Relaxed surfaces of Sn2CdO5 (Cmcm)

Miller indices refer to the conventional cell with roughly a = 4.0 Å, b = 10.4 Å, c = 10.8 Å. A slab's termination, or an adsorbate's site, needn't be the most stable one. Unless it was free, the lattice is the bulk crystal's, which may come from another functional.

A (110) slab (6 Cd, 30 O and 12 Sn atoms), relaxed in r2SCAN:
48
Lattice="5.7014 0 0 0 10.6976 0 0 0 24.0267" pbc="T T F"
O 1.542 0.492 7.222
O 1.542 4.857 7.222
Cd 2.56 2.674 7.567
O 2.479 8.023 7.584
O 4.047 1.124 7.934
O 4.047 4.225 7.934
Sn 3.052 6.056 7.967
Sn 3.052 9.99 7.967
O 4.918 6.516 8.496
O 4.918 9.531 8.496
Sn 0.146 0.657 8.715
Sn 0.146 4.692 8.715
O 0.771 2.674 8.987
Cd 0.645 8.023 9.041
O 1.817 5.992 9.561
O 1.817 10.054 9.561
O 5.63 0.543 10.818
O 5.63 4.806 10.818
Cd 1.105 2.674 11.257
O 0.952 8.023 11.352
Sn 1.635 6.044 11.602
Sn 1.635 10.002 11.602
O 2.506 1.151 11.804
O 2.506 4.198 11.804
O 3.478 6.5 12.222
O 3.478 9.546 12.222
Sn 4.348 0.696 12.425
Sn 4.348 4.653 12.425
O 5.032 2.674 12.674
Cd 4.879 8.023 12.77
O 0.353 5.892 13.209
O 0.353 10.154 13.209
O 4.166 0.644 14.465
O 4.166 4.705 14.465
Cd 5.338 2.674 14.986
O 5.212 8.023 15.039
Sn 0.137 6.006 15.312
Sn 0.137 10.04 15.312
O 1.066 1.167 15.53
O 1.066 4.182 15.53
Sn 2.932 0.707 16.06
Sn 2.932 4.642 16.06
O 1.936 6.473 16.092
O 1.936 9.573 16.092
O 3.505 2.674 16.442
Cd 3.424 8.023 16.459
O 4.441 5.841 16.804
O 4.441 10.206 16.804
